Relaxed structures from a DFT study of an adlayer of EtCp on Ir(211)

They can include metastable forms and reference structures, such as a clean host or a free molecule. Learned potentials proposed many of the starting structures, and made any amorphous part.

A slab (C28H36Ir120), relaxed in rev-vdW-DF2 with the first 60 atoms held:
184
Lattice="13.643 0 0 -2.7286 13.3674 0 0 0 30" pbc="T T F"
Ir 6.822 0 6
Ir -0.273 1.337 6
Ir 6.276 2.674 6
Ir -0.819 4.01 6
Ir 5.73 5.347 6
Ir -1.364 6.684 6
Ir 5.184 8.02 6
Ir -1.91 9.357 6
Ir 4.639 10.694 6
Ir -2.456 12.031 6
Ir 2.183 0.446 6.788
Ir 8.732 1.782 6.788
Ir 1.637 3.119 6.788
Ir 8.186 4.456 6.788
Ir 1.091 5.792 6.788
Ir 7.64 7.129 6.788
Ir 0.546 8.466 6.788
Ir 7.094 9.803 6.788
Ir 0 11.139 6.788
Ir 6.549 12.476 6.788
Ir 11.187 0.891 7.575
Ir 4.093 2.228 7.575
Ir 10.642 3.565 7.575
Ir 3.547 4.901 7.575
Ir 10.096 6.238 7.575
Ir 3.002 7.575 7.575
Ir 9.55 8.912 7.575
Ir 2.456 10.248 7.575
Ir 9.004 11.585 7.575
Ir 1.91 12.922 7.575
Ir 0 0 8.363
Ir 6.549 1.337 8.363
Ir -0.546 2.674 8.363
Ir 6.003 4.01 8.363
Ir -1.091 5.347 8.363
Ir 5.457 6.684 8.363
Ir -1.637 8.02 8.363
Ir 4.912 9.357 8.363
Ir -2.183 10.694 8.363
Ir 4.366 12.031 8.363
Ir 9.004 0.446 9.151
Ir 1.91 1.782 9.151
Ir 8.459 3.119 9.151
Ir 1.364 4.456 9.151
Ir 7.913 5.792 9.151
Ir 0.819 7.129 9.151
Ir 7.367 8.466 9.151
Ir 0.273 9.803 9.151
Ir 6.822 11.139 9.151
Ir -0.273 12.476 9.151
Ir 4.366 0.891 9.938
Ir 10.914 2.228 9.938
Ir 3.82 3.565 9.938
Ir 10.369 4.901 9.938
Ir 3.274 6.238 9.938
Ir 9.823 7.575 9.938
Ir 2.729 8.912 9.938
Ir 9.277 10.248 9.938
Ir 2.183 11.585 9.938
Ir 8.732 12.922 9.938
Ir 13.346 1.34 10.724
Ir 6.247 2.674 10.713
Ir 12.804 4.003 10.716
Ir 5.703 5.341 10.723
Ir 12.252 6.672 10.725
Ir 5.16 8.023 10.724
Ir 11.704 9.358 10.713
Ir 4.618 10.687 10.715
Ir 11.16 12.025 10.723
Ir 4.066 13.356 10.725
Ir 8.165 4.455 11.446
Ir -0.021 11.139 11.446
Ir 2.163 0.448 11.451
Ir 8.7 1.769 11.458
Ir 1.61 3.125 11.482
Ir 1.071 5.776 11.485
Ir 7.62 7.132 11.451
Ir 0.514 8.453 11.458
Ir 7.068 9.809 11.482
Ir 6.528 12.46 11.485
Ir 11.201 0.88 12.271
Ir 4.097 2.223 12.317
Ir 10.638 3.58 12.278
Ir 3.547 4.894 12.277
Ir 10.101 6.242 12.299
Ir 3.014 7.564 12.271
Ir 9.554 8.906 12.317
Ir 2.452 10.262 12.279
Ir 9.004 11.577 12.277
Ir 1.916 12.926 12.299
Ir 6.54 1.352 13.097
Ir -0.546 2.675 13.15
Ir 6.009 4.007 13.133
Ir -1.09 5.337 13.102
Ir 5.459 6.681 13.127
Ir 11.997 8.036 13.097
Ir 4.915 9.359 13.144
Ir -2.176 10.691 13.133
Ir 4.367 12.02 13.102
Ir -2.727 13.365 13.125
Ir 7.856 5.772 13.747
Ir -0.33 12.456 13.746
Ir 8.961 0.467 13.776
Ir 1.879 1.753 13.761
Ir 8.436 3.113 13.771
Ir 0.775 7.15 13.776
Ir 7.337 8.437 13.761
Ir 0.249 9.797 13.77
Ir 1.306 4.465 13.946
Ir 6.764 11.146 13.945
Ir 10.816 2.22 14.492
Ir 3.754 3.542 14.543
Ir 3.204 6.273 14.535
Ir 2.633 8.907 14.489
Ir 9.211 10.226 14.543
Ir 8.66 12.958 14.535
Ir 4.274 0.857 14.603
Ir 10.314 4.856 14.588
Ir 9.732 7.54 14.604
Ir 2.126 11.54 14.589
H 7.84 0.22 15.84
H -0.34 6.909 15.837
C 1.614 4.569 16.14
C 7.067 11.245 16.139
C 2.698 3.567 16.396
C 2.281 5.892 16.414
C 8.157 10.246 16.399
C 7.73 12.569 16.411
C 3.614 0.013 16.53
H 7.122 2.511 16.502
C 9.504 5.269 16.54
C 9.077 6.697 16.531
H 4.056 8.55 16.523
H -1.063 9.198 16.497
C 1.312 11.951 16.539
C 3.954 4.254 16.595
H 0.625 4.379 16.578
C 10.951 5.264 16.646
C 3.698 5.71 16.627
C 9.409 10.938 16.601
H 6.08 11.05 16.58
C 2.758 11.945 16.649
C 9.149 12.392 16.617
C 4.797 0.822 16.712
C 11.402 6.637 16.709
C 10.26 7.507 16.713
C 3.21 13.318 16.71
H 9.916 0.06 16.802
H 2.609 0.316 16.824
C 7.342 0.378 16.844
H 2.467 2.574 16.783
H 5.627 6.586 16.809
H 1.734 6.751 16.798
H 8.073 6.999 16.828
C -0.838 7.067 16.841
H 7.929 9.251 16.782
H 8.854 4.476 16.909
H 0.66 11.159 16.906
H -2.563 13.263 16.877
H 11.561 4.431 16.997
H 3.367 11.113 17.005
H 12.469 1.021 17.103
H 4.823 1.831 17.114
H 4.836 3.84 17.089
H 10.285 8.517 17.114
H 10.296 10.524 17.086
C 7.553 1.83 17.256
H 8.629 2.057 17.317
C 4.661 6.624 17.346
C -0.628 8.52 17.252
H 0.447 8.749 17.309
C 10.071 13.357 17.316
H -0.315 6.37 17.519
C 4.22 8.074 17.514
H 5.134 13.047 17.522
H 4.993 8.657 18.039
H 3.285 8.153 18.09
H 7.098 2.047 18.236
H -1.081 8.737 18.233
H 4.849 6.185 18.346
C 10.127 13.115 18.831
H 10.491 12.103 19.064
H 13.531 0.468 19.317
H 9.13 13.225 19.284

A slab (C35H45Ir120), relaxed in rev-vdW-DF2 with the first 60 atoms held:
200
Lattice="13.643 0 0 -2.7286 13.3674 0 0 0 30" pbc="T T F"
Ir 6.822 0 6
Ir -0.273 1.337 6
Ir 6.276 2.674 6
Ir -0.819 4.01 6
Ir 5.73 5.347 6
Ir -1.364 6.684 6
Ir 5.184 8.02 6
Ir -1.91 9.357 6
Ir 4.639 10.694 6
Ir -2.456 12.031 6
Ir 2.183 0.446 6.788
Ir 8.732 1.782 6.788
Ir 1.637 3.119 6.788
Ir 8.186 4.456 6.788
Ir 1.091 5.792 6.788
Ir 7.64 7.129 6.788
Ir 0.546 8.466 6.788
Ir 7.094 9.803 6.788
Ir 0 11.139 6.788
Ir 6.549 12.476 6.788
Ir 11.187 0.891 7.575
Ir 4.093 2.228 7.575
Ir 10.642 3.565 7.575
Ir 3.547 4.901 7.575
Ir 10.096 6.238 7.575
Ir 3.002 7.575 7.575
Ir 9.55 8.912 7.575
Ir 2.456 10.248 7.575
Ir 9.004 11.585 7.575
Ir 1.91 12.922 7.575
Ir 0 0 8.363
Ir 6.549 1.337 8.363
Ir -0.546 2.674 8.363
Ir 6.003 4.01 8.363
Ir -1.091 5.347 8.363
Ir 5.457 6.684 8.363
Ir -1.637 8.02 8.363
Ir 4.912 9.357 8.363
Ir -2.183 10.694 8.363
Ir 4.366 12.031 8.363
Ir 9.004 0.446 9.151
Ir 1.91 1.782 9.151
Ir 8.459 3.119 9.151
Ir 1.364 4.456 9.151
Ir 7.913 5.792 9.151
Ir 0.819 7.129 9.151
Ir 7.367 8.466 9.151
Ir 0.273 9.803 9.151
Ir 6.822 11.139 9.151
Ir -0.273 12.476 9.151
Ir 4.366 0.891 9.938
Ir 10.914 2.228 9.938
Ir 3.82 3.565 9.938
Ir 10.369 4.901 9.938
Ir 3.274 6.238 9.938
Ir 9.823 7.575 9.938
Ir 2.729 8.912 9.938
Ir 9.277 10.248 9.938
Ir 2.183 11.585 9.938
Ir 8.732 12.922 9.938
Ir 13.343 1.332 10.72
Ir 6.252 2.673 10.713
Ir 12.803 4.009 10.71
Ir 5.704 5.341 10.716
Ir 12.251 6.675 10.713
Ir 5.163 8.027 10.727
Ir 11.703 9.361 10.713
Ir 4.617 10.677 10.727
Ir 11.165 12.019 10.715
Ir 4.064 13.363 10.712
Ir 8.711 1.772 11.448
Ir 8.176 4.449 11.448
Ir 0.515 8.459 11.45
Ir -0.025 11.137 11.45
Ir 2.157 0.45 11.456
Ir 1.615 3.121 11.478
Ir 1.073 5.773 11.482
Ir 7.618 7.138 11.474
Ir 7.068 9.793 11.49
Ir 6.514 12.469 11.461
Ir 11.196 0.889 12.289
Ir 4.103 2.235 12.309
Ir 10.643 3.552 12.304
Ir 3.546 4.896 12.275
Ir 10.1 6.24 12.291
Ir 3.021 7.565 12.279
Ir 9.54 8.902 12.322
Ir 2.45 10.28 12.303
Ir 8.993 11.591 12.31
Ir 1.903 12.93 12.273
Ir 6.554 1.347 13.105
Ir -0.535 2.681 13.095
Ir 6.034 3.998 13.135
Ir -1.077 5.337 13.086
Ir 5.453 6.639 13.068
Ir -1.638 8.031 13.082
Ir 4.35 12.038 13.077
Ir -2.722 13.352 13.1
Ir 11.419 10.691 13.156
Ir 4.901 9.397 13.304
Ir 8.957 0.457 13.75
Ir 0.761 7.154 13.745
Ir -0.336 12.455 13.747
Ir 1.889 1.762 13.766
Ir 8.44 3.106 13.777
Ir 7.882 5.743 13.765
Ir 0.219 9.798 13.764
Ir 6.809 11.202 13.798
Ir 1.312 4.429 13.943
Ir 7.356 8.325 13.902
Ir 4.312 0.847 14.549
Ir 3.788 3.547 14.536
Ir 2.547 8.876 14.502
Ir 10.884 2.216 14.569
Ir 10.346 4.887 14.554
Ir 3.167 6.268 14.554
Ir 9.916 7.553 14.599
Ir 9.11 10.218 14.614
Ir 2.117 11.545 14.649
Ir 8.693 12.921 14.608
C 5.28 9.562 15.452
C 5.982 8.291 15.662
C 6.317 10.629 15.745
H 5.459 7.342 15.766
H 4.301 9.677 15.954
C 1.64 4.479 16.131
C 7.311 8.522 16.074
H 0.906 1.944 16.171
H 12.529 5.187 16.203
C 11.524 5.608 16.201
C 11.283 7.073 16.23
C 7.605 9.965 16.25
H 4.437 12.487 16.171
C 5.418 0.536 16.339
H -1.553 7.803 16.267
H 5.958 11.467 16.349
C 3.361 12.586 16.265
C 2.793 3.554 16.396
C 2.2 5.848 16.426
H 0.45 7.079 16.519
H -0.92 11.709 16.482
C 10.583 0.094 16.561
H 1.013 0.243 16.629
C 4.018 0.25 16.595
C 12.696 1.042 16.622
C 10.419 1.571 16.551
C 11.761 2.133 16.567
H 0.679 4.222 16.602
C 3.997 4.313 16.606
C 3.63 5.737 16.625
H 7.882 7.769 16.584
H 0.178 9.473 16.605
H 5.953 1.436 16.652
C 1.153 12.139 16.721
C 9.267 13.172 16.687
H 2.651 2.559 16.799
C 10.354 4.982 16.789
H 7.312 5.879 16.815
C 9.986 7.272 16.834
C 2.471 11.565 16.76
C 0.502 1.186 16.866
H 12.052 3.13 16.893
H 7.055 12.817 16.915
H 9.529 2.042 16.971
H 9.734 12.255 17.041
H 4.904 3.927 17.073
C 9.406 5.984 17.126
C 1.358 6.887 17.116
H 1.913 7.842 17.131
H 3.353 0.894 17.168
H 10.289 3.974 17.182
H 4.214 6.484 17.169
H 2.746 10.603 17.19
C -0.121 11.522 17.224
H 7.895 3.555 17.25
H 9.681 8.2 17.309
C -0.065 10.033 17.523
C 8.032 5.687 17.639
C 8.032 10.305 17.684
H 8.116 11.387 17.818
H -1.039 9.677 17.893
H 9.035 9.898 17.896
C 7.818 4.247 18.105
H -0.412 12.081 18.136
C 0.743 1.582 18.337
H 0.694 9.796 18.285
H 7.77 6.401 18.44
H 6.814 4.133 18.539
H 0.374 5.547 18.541
C 0.975 6.47 18.542
H 6.02 10.176 18.532
H 1.817 1.647 18.568
H 0.292 2.558 18.567
H 6.96 8.681 18.709
C 7.029 9.778 18.724
H 8.55 3.948 18.87
H 0.299 0.836 19.014
H 0.378 7.255 19.029
H 1.871 6.287 19.155
H 7.324 10.086 19.739

A slab (C35H45Ir120), relaxed in rev-vdW-DF2 with the first 60 atoms held:
200
Lattice="13.643 0 0 -2.7286 13.3674 0 0 0 30" pbc="T T F"
Ir 6.822 0 6
Ir -0.273 1.337 6
Ir 6.276 2.674 6
Ir -0.819 4.01 6
Ir 5.73 5.347 6
Ir -1.364 6.684 6
Ir 5.184 8.02 6
Ir -1.91 9.357 6
Ir 4.639 10.694 6
Ir -2.456 12.031 6
Ir 2.183 0.446 6.788
Ir 8.732 1.782 6.788
Ir 1.637 3.119 6.788
Ir 8.186 4.456 6.788
Ir 1.091 5.792 6.788
Ir 7.64 7.129 6.788
Ir 0.546 8.466 6.788
Ir 7.094 9.803 6.788
Ir 0 11.139 6.788
Ir 6.549 12.476 6.788
Ir 11.187 0.891 7.575
Ir 4.093 2.228 7.575
Ir 10.642 3.565 7.575
Ir 3.547 4.901 7.575
Ir 10.096 6.238 7.575
Ir 3.002 7.575 7.575
Ir 9.55 8.912 7.575
Ir 2.456 10.248 7.575
Ir 9.004 11.585 7.575
Ir 1.91 12.922 7.575
Ir 0 0 8.363
Ir 6.549 1.337 8.363
Ir -0.546 2.674 8.363
Ir 6.003 4.01 8.363
Ir -1.091 5.347 8.363
Ir 5.457 6.684 8.363
Ir -1.637 8.02 8.363
Ir 4.912 9.357 8.363
Ir -2.183 10.694 8.363
Ir 4.366 12.031 8.363
Ir 9.004 0.446 9.151
Ir 1.91 1.782 9.151
Ir 8.459 3.119 9.151
Ir 1.364 4.456 9.151
Ir 7.913 5.792 9.151
Ir 0.819 7.129 9.151
Ir 7.367 8.466 9.151
Ir 0.273 9.803 9.151
Ir 6.822 11.139 9.151
Ir -0.273 12.476 9.151
Ir 4.366 0.891 9.938
Ir 10.914 2.228 9.938
Ir 3.82 3.565 9.938
Ir 10.369 4.901 9.938
Ir 3.274 6.238 9.938
Ir 9.823 7.575 9.938
Ir 2.729 8.912 9.938
Ir 9.277 10.248 9.938
Ir 2.183 11.585 9.938
Ir 8.732 12.922 9.938
Ir 13.344 1.334 10.711
Ir 6.251 2.672 10.716
Ir 12.801 4.01 10.707
Ir 5.703 5.339 10.719
Ir 12.25 6.675 10.708
Ir 5.163 8.028 10.73
Ir 11.704 9.36 10.706
Ir 4.619 10.677 10.726
Ir 11.166 12.018 10.709
Ir 4.063 13.362 10.718
Ir 2.161 0.446 11.449
Ir 0.515 8.457 11.449
Ir -0.024 11.138 11.448
Ir 8.707 1.772 11.456
Ir 1.615 3.122 11.475
Ir 8.174 4.449 11.454
Ir 1.074 5.774 11.477
Ir 7.614 7.137 11.477
Ir 7.07 9.796 11.49
Ir 6.516 12.471 11.464
Ir 11.185 0.894 12.284
Ir 4.108 2.226 12.315
Ir 10.637 3.558 12.303
Ir 3.55 4.896 12.281
Ir 10.097 6.242 12.291
Ir 3.025 7.56 12.285
Ir 9.537 8.905 12.316
Ir 2.462 10.26 12.29
Ir 8.994 11.592 12.305
Ir 1.912 12.928 12.297
Ir 6.548 1.348 13.115
Ir -0.534 2.682 13.077
Ir 6.032 3.997 13.14
Ir -1.083 5.339 13.078
Ir 5.454 6.639 13.076
Ir -1.634 8.039 13.072
Ir 11.421 10.689 13.137
Ir 4.349 12.041 13.088
Ir -2.723 13.357 13.074
Ir 4.908 9.411 13.314
Ir 1.891 1.755 13.747
Ir 0.764 7.148 13.743
Ir -0.345 12.453 13.739
Ir 8.958 0.458 13.775
Ir 8.452 3.104 13.79
Ir 7.884 5.746 13.77
Ir 0.219 9.797 13.761
Ir 6.829 11.215 13.803
Ir 1.3 4.443 13.926
Ir 7.357 8.33 13.909
Ir 3.754 3.539 14.544
Ir 2.552 8.884 14.501
Ir 4.27 0.848 14.597
Ir 10.887 2.224 14.579
Ir 10.349 4.902 14.561
Ir 3.157 6.26 14.572
Ir 9.922 7.568 14.591
Ir 9.121 10.22 14.621
Ir 2.094 11.541 14.593
Ir 8.747 12.941 14.594
C 5.308 9.611 15.466
C 5.981 8.324 15.676
H 5.429 7.391 15.777
C 6.359 10.66 15.758
H 4.325 9.755 15.945
H 0.403 1.479 16.073
C 1.558 4.478 16.105
H 12.57 5.235 16.108
C 11.573 5.671 16.132
C 11.376 7.146 16.138
H -1.438 7.852 16.085
C 7.318 8.526 16.084
H 7.836 0.4 16.216
C 12.995 1.267 16.278
C 7.63 9.968 16.268
H 6.021 11.534 16.321
H -2.06 12.265 16.322
C 11.984 2.263 16.448
C 2.668 3.502 16.374
C 2.16 5.829 16.439
C 3.567 0.03 16.495
H 0.432 7.084 16.548
C 1.192 11.948 16.507
C 9.745 13.313 16.497
C 11.023 0.113 16.644
C 10.722 1.571 16.633
H 0.592 4.25 16.578
C 3.895 4.22 16.62
C 3.581 5.658 16.644
H 6.854 5.772 16.554
H 7.889 7.758 16.584
C 4.789 0.773 16.725
H 12.218 3.286 16.731
H 2.356 8.682 16.73
H 10.244 11.224 16.749
C 2.625 11.869 16.717
H 2.577 0.375 16.793
H 2.463 2.502 16.757
C 10.424 5.095 16.812
H 0.484 11.181 16.825
C 3.144 13.203 16.828
C 10.16 7.398 16.873
H 7.61 4.248 16.99
C 10.679 12.217 16.957
H 4.845 1.783 17.123
H 9.856 1.988 17.142
H 4.775 3.816 17.119
H 3.16 11.005 17.113
H 7.625 12.789 17.147
C 7.274 0.191 17.163
H 10.37 4.1 17.249
H 4.205 6.37 17.189
C 1.302 6.83 17.176
C 9.587 6.159 17.274
H 9.894 8.363 17.295
C 7.247 5.197 17.407
H 7.088 2.321 17.582
C 1.988 8.112 17.621
H 5.031 12.679 17.619
C 8.025 10.274 17.72
H 8.327 11.317 17.849
H 8.911 9.684 18.005
C 7.374 1.396 18.101
H 6.421 4.992 18.105
C 8.379 5.945 18.125
H 0.898 6.308 18.067
H 1.288 8.771 18.155
H 2.857 7.923 18.271
C 11.057 12.347 18.437
H 8.4 1.52 18.476
H 8.014 6.906 18.522
H 5.997 10.571 18.5
H 6.581 8.903 18.647
H -2.101 13.316 18.64
C 6.889 9.959 18.706
H -1.886 11.549 18.73
H 6.715 1.273 18.974
H 8.687 5.347 19.004
H 10.171 12.277 19.086
H 7.204 10.163 19.741

A slab (C35H45Ir120), relaxed in rev-vdW-DF2 with the first 60 atoms held:
200
Lattice="13.643 0 0 -2.7286 13.3674 0 0 0 30" pbc="T T F"
Ir 6.822 0 6
Ir -0.273 1.337 6
Ir 6.276 2.674 6
Ir -0.819 4.01 6
Ir 5.73 5.347 6
Ir -1.364 6.684 6
Ir 5.184 8.02 6
Ir -1.91 9.357 6
Ir 4.639 10.694 6
Ir -2.456 12.031 6
Ir 2.183 0.446 6.788
Ir 8.732 1.782 6.788
Ir 1.637 3.119 6.788
Ir 8.186 4.456 6.788
Ir 1.091 5.792 6.788
Ir 7.64 7.129 6.788
Ir 0.546 8.466 6.788
Ir 7.094 9.803 6.788
Ir 0 11.139 6.788
Ir 6.549 12.476 6.788
Ir 11.187 0.891 7.575
Ir 4.093 2.228 7.575
Ir 10.642 3.565 7.575
Ir 3.547 4.901 7.575
Ir 10.096 6.238 7.575
Ir 3.002 7.575 7.575
Ir 9.55 8.912 7.575
Ir 2.456 10.248 7.575
Ir 9.004 11.585 7.575
Ir 1.91 12.922 7.575
Ir 0 0 8.363
Ir 6.549 1.337 8.363
Ir -0.546 2.674 8.363
Ir 6.003 4.01 8.363
Ir -1.091 5.347 8.363
Ir 5.457 6.684 8.363
Ir -1.637 8.02 8.363
Ir 4.912 9.357 8.363
Ir -2.183 10.694 8.363
Ir 4.366 12.031 8.363
Ir 9.004 0.446 9.151
Ir 1.91 1.782 9.151
Ir 8.459 3.119 9.151
Ir 1.364 4.456 9.151
Ir 7.913 5.792 9.151
Ir 0.819 7.129 9.151
Ir 7.367 8.466 9.151
Ir 0.273 9.803 9.151
Ir 6.822 11.139 9.151
Ir -0.273 12.476 9.151
Ir 4.366 0.891 9.938
Ir 10.914 2.228 9.938
Ir 3.82 3.565 9.938
Ir 10.369 4.901 9.938
Ir 3.274 6.238 9.938
Ir 9.823 7.575 9.938
Ir 2.729 8.912 9.938
Ir 9.277 10.248 9.938
Ir 2.183 11.585 9.938
Ir 8.732 12.922 9.938
Ir 13.344 1.333 10.722
Ir 6.254 2.665 10.722
Ir 12.808 4.005 10.709
Ir 5.702 5.338 10.715
Ir 12.253 6.677 10.705
Ir 5.162 8.029 10.73
Ir 11.703 9.365 10.707
Ir 4.619 10.682 10.735
Ir 11.164 12.024 10.721
Ir 4.071 13.361 10.719
Ir 2.163 0.45 11.449
Ir 8.169 4.444 11.447
Ir 0.517 8.459 11.449
Ir 8.714 1.76 11.474
Ir 1.621 3.118 11.471
Ir 1.07 5.772 11.477
Ir 7.615 7.136 11.47
Ir 7.067 9.799 11.49
Ir -0.026 11.138 11.451
Ir 6.513 12.48 11.499
Ir 11.19 0.897 12.272
Ir 4.107 2.226 12.323
Ir 10.643 3.57 12.285
Ir 3.544 4.886 12.278
Ir 10.095 6.252 12.283
Ir 3.023 7.556 12.284
Ir 9.536 8.912 12.308
Ir 2.456 10.271 12.299
Ir 8.99 11.599 12.31
Ir 1.905 12.927 12.28
Ir 6.558 1.336 13.111
Ir -0.533 2.678 13.11
Ir 6.012 4.003 13.137
Ir -1.086 5.34 13.071
Ir 5.446 6.634 13.07
Ir -1.637 8.038 13.062
Ir 4.35 12.04 13.09
Ir -2.72 13.366 13.124
Ir 11.418 10.697 13.154
Ir 4.894 9.379 13.31
Ir 0.761 7.153 13.74
Ir -0.341 12.456 13.746
Ir 1.88 1.749 13.761
Ir 8.423 3.136 13.752
Ir 7.881 5.742 13.761
Ir 0.217 9.794 13.765
Ir 6.811 11.159 13.799
Ir 8.96 0.457 13.943
Ir 1.292 4.442 13.908
Ir 7.354 8.321 13.892
Ir 10.858 2.266 14.509
Ir 2.546 8.869 14.503
Ir 4.322 0.84 14.567
Ir 3.734 3.531 14.55
Ir 10.353 4.924 14.556
Ir 3.155 6.248 14.571
Ir 9.934 7.58 14.585
Ir 9.124 10.21 14.618
Ir 2.121 11.543 14.606
Ir 8.715 12.931 14.557
C 5.289 9.505 15.461
C 5.99 8.231 15.664
C 6.329 10.569 15.748
H 5.465 7.281 15.76
H -1.387 7.859 16.026
H 4.313 9.624 15.975
C 9.295 0.593 16.133
C 1.503 4.489 16.084
H -1.045 5.23 16.072
C 11.612 5.686 16.107
C 11.425 7.16 16.103
C 7.321 8.458 16.074
C 5.463 0.443 16.343
C 9.827 1.97 16.349
C 7.625 9.9 16.257
H 5.961 11.415 16.329
H 4.301 12.169 16.305
C 3.245 12.414 16.296
C 2.57 3.478 16.351
C 2.148 5.816 16.422
H -1.063 12.1 16.397
C 7.751 13.09 16.428
H 0.52 4.273 16.526
H 0.487 7.17 16.53
H -0.179 9.745 16.535
H 8.343 0.348 16.621
C 11.665 0.516 16.62
H 6.103 1.289 16.601
C 11.256 1.927 16.585
H 9.163 2.787 16.628
C 3.819 4.137 16.645
H 6.998 5.576 16.583
H 7.915 7.693 16.55
C 4.049 0.342 16.655
H 2.3 2.47 16.664
C 3.556 5.587 16.657
C 10.479 5.129 16.821
C 2.208 11.529 16.781
C 1 12.283 16.822
H 0.132 0.649 16.887
C 10.226 7.429 16.859
H 7.629 12.144 16.924
H 11.861 2.708 17.05
C 1.371 6.899 17.13
H 10.394 12.393 17.095
H 3.478 1.092 17.203
H 4.664 3.685 17.168
H 4.191 6.287 17.208
H 1.992 7.813 17.174
H 2.339 10.523 17.178
C -0.359 11.798 17.197
C 12.926 0.087 17.315
H 7.677 4.133 17.334
H 10.452 4.148 17.285
C 9.652 6.197 17.288
H 9.985 8.404 17.268
C -0.481 10.3 17.441
C 7.337 5.157 17.545
H -1.522 10.029 17.671
C 8.106 10.184 17.699
H 8.78 11.048 17.768
H 8.711 9.328 18.027
H -0.677 12.367 18.093
H 6.476 5.098 18.229
C 8.46 6.001 18.17
H 0.153 9.965 18.278
H 0.279 5.599 18.511
C 0.939 6.48 18.541
H 8.063 6.976 18.494
H 6.366 11.247 18.533
H 6.254 9.477 18.621
C 6.949 10.329 18.7
C 12.85 0.313 18.833
H 0.385 7.293 19.034
H 12.691 1.376 19.072
H 8.803 5.494 19.093
H 1.81 6.228 19.165
H 9.29 13.11 19.275
H -2.591 13.36 19.326
H 7.332 10.361 19.731
